Relaxed crystal structures

Cd2Mn3O8 (C2/m), relaxed in r2SCAN:
{"group": "C2/m", "cell": {"a": 10.806, "b": 5.794, "c": 4.924, "beta": 109.09}, "sites": [["Cd", "4i", 0.2782, 0, 0.8384], ["Mn", "2a", 0, 0, 0], ["Mn", "4h", 0, 0.2593, 0.5], ["O", "4i", 0.0971, 0, 0.4014], ["O", "4i", 0.3972, 0, 0.5488], ["O", "8j", 0.1023, 0.2225, 0.8897]]}

Mg2Co3O8 (C2/m), relaxed in r2SCAN:
{"group": "C2/m", "cell": {"a": 10.013, "b": 5.589, "c": 4.747, "beta": 109.59}, "sites": [["Mg", "4i", 0.2737, 0, 0.8429], ["Co", "2a", 0, 0, 0], ["Co", "4h", 0, 0.2585, 0.5], ["O", "4i", 0.1051, 0, 0.4141], ["O", "4i", 0.3981, 0, 0.5737], ["O", "8j", 0.111, 0.2266, 0.9016]]}

Sr2Mn3O8 (C2/m), relaxed in r2SCAN:
{"group": "C2/m", "cell": {"a": 11.596, "b": 5.895, "c": 5.009, "beta": 109.31}, "sites": [["Sr", "4i", 0.2765, 0, 0.8274], ["Mn", "2a", 0, 0, 0], ["Mn", "4h", 0, 0.2584, 0.5], ["O", "4i", 0.0913, 0, 0.3965], ["O", "4i", 0.4007, 0, 0.5267], ["O", "8j", 0.0925, 0.2197, 0.8843]]}
